Relaxed surfaces of Pd2Ti4Te8Cs (R-3m)

Miller indices refer to the conventional cell with roughly a = 7.8 Å, c = 46.4 Å. A slab's termination, or an adsorbate's site, needn't be the most stable one. Unless it was free, the lattice is the bulk crystal's, which may come from another functional.

A (0001) slab with OH added as an adsorbate (2 Cs, 1 H, 1 O, 4 Pd, 16 Te and 8 Ti atoms), relaxed in r2SCAN with the first 17 atoms held:
32
Lattice="7.8835 0 0 -3.9417 6.8273 0 0 0 32.3343" pbc="T T F"
Cs 0 0 7.283
Te 1.999 1.154 10.039
Te 5.885 1.154 10.039
Te 3.942 4.519 10.039
Te 0 4.552 9.984
Ti 0 0 11.676
Ti -1.938 3.433 11.689
Ti 1.938 3.433 11.689
Ti 0 6.789 11.689
Te 0 2.274 13.293
Te 3.942 2.276 13.273
Te -1.972 5.69 13.293
Te 1.972 5.69 13.293
Pd 0 0 14.917
Pd 3.942 0 14.917
Pd -1.971 3.414 14.917
Pd 1.971 3.414 14.917
Te 3.928 4.55 16.385
Te 1.975 1.109 16.556
Te -0.015 4.569 16.583
Te 5.951 1.152 16.676
Ti 3.916 0.032 18.137
Ti 2.159 3.453 18.097
Ti 5.673 3.586 18.17
Ti 4.024 6.539 18.195
Te -0.03 2.29 19.347
Te 1.927 5.63 19.817
Te 3.917 2.269 19.878
Te -1.907 5.675 19.926
O 0.238 2.582 21.46
H 0.777 3.386 21.46
Cs 7.786 0.11 22.626

A (0001) slab with OH added as an adsorbate (2 Cs, 1 H, 1 O, 4 Pd, 16 Te and 8 Ti atoms), relaxed in r2SCAN with the first 17 atoms held:
32
Lattice="7.8835 0 0 -3.9417 6.8273 0 0 0 32.3343" pbc="T T F"
Cs 0 0 7.283
Te 1.999 1.154 10.039
Te 5.885 1.154 10.039
Te 3.942 4.519 10.039
Te 0 4.552 9.984
Ti 0 0 11.676
Ti -1.938 3.433 11.689
Ti 1.938 3.433 11.689
Ti 0 6.789 11.689
Te 0 2.274 13.293
Te 3.942 2.276 13.273
Te -1.972 5.69 13.293
Te 1.972 5.69 13.293
Pd 0 0 14.917
Pd 3.942 0 14.917
Pd -1.971 3.414 14.917
Pd 1.971 3.414 14.917
Te 5.907 1.197 16.539
Te -0.023 4.514 16.549
Te 3.964 4.503 16.548
Te 1.958 1.124 16.597
Ti 1.978 3.528 18.03
Ti 3.767 6.734 18.017
Ti 0.148 6.764 18.005
Te -1.96 5.681 19.636
Te 1.933 5.655 19.788
Te 3.755 2.139 19.945
Te 0.084 2.183 19.877
Ti 5.862 3.374 20.792
O -2.043 3.686 22.662
Cs -3.722 6.471 22.673
H -1.181 3.933 23.015

A (0001) slab with O2H added as an adsorbate (2 Cs, 1 H, 2 O, 4 Pd, 16 Te and 8 Ti atoms), relaxed in r2SCAN with the first 17 atoms held:
33
Lattice="7.8835 0 0 -3.9417 6.8273 0 0 0 32.3343" pbc="T T F"
Cs 0 0 7.283
Te 1.999 1.154 10.039
Te 5.885 1.154 10.039
Te 3.942 4.519 10.039
Te 0 4.552 9.984
Ti 0 0 11.676
Ti -1.938 3.433 11.689
Ti 1.938 3.433 11.689
Ti 0 6.789 11.689
Te 0 2.274 13.293
Te 3.942 2.276 13.273
Te -1.972 5.69 13.293
Te 1.972 5.69 13.293
Pd 0 0 14.917
Pd 3.942 0 14.917
Pd -1.971 3.414 14.917
Pd 1.971 3.414 14.917
Te 1.972 1.139 16.549
Te 5.911 1.138 16.545
Te 0 4.552 16.545
Te 3.942 4.551 16.546
Ti 7.881 0.001 18.168
Ti 1.968 3.419 18.167
Ti 5.913 3.411 18.168
Ti 0.004 6.826 18.17
Te -0.001 2.282 19.814
Te 3.937 2.276 19.814
Te -1.966 5.686 19.814
Te 1.967 5.69 19.818
H 5.062 2.026 22.299
O 5.672 1.903 23.047
Cs 0.001 0.019 23.179
O 5.235 0.68 23.621

A (0001) slab (2 Cs, 4 Pd, 16 Te and 8 Ti atoms), relaxed in r2SCAN with the first 17 atoms held:
30
Lattice="7.8835 0 0 -3.9417 6.8273 0 0 0 32.3343" pbc="T T F"
Cs 0 0 7.283
Te 1.999 1.154 10.039
Te 5.885 1.154 10.039
Te 3.942 4.519 10.039
Te 0 4.552 9.984
Ti 0 0 11.676
Ti -1.938 3.433 11.689
Ti 1.938 3.433 11.689
Ti 0 6.789 11.689
Te 0 2.274 13.293
Te 3.942 2.276 13.273
Te -1.972 5.69 13.293
Te 1.972 5.69 13.293
Pd 0 0 14.917
Pd 3.942 0 14.917
Pd -1.971 3.414 14.917
Pd 1.971 3.414 14.917
Te 1.97 1.138 16.54
Te 5.914 1.137 16.539
Te 3.942 4.553 16.539
Te 0 4.552 16.56
Ti 3.942 0.038 18.146
Ti 2.004 3.396 18.145
Ti 5.879 3.395 18.146
Ti 0.001 0 18.16
Te 0 2.307 19.794
Te 3.941 2.276 19.849
Te -1.944 5.674 19.795
Te 1.945 5.674 19.795
Cs 0.002 0.005 22.555
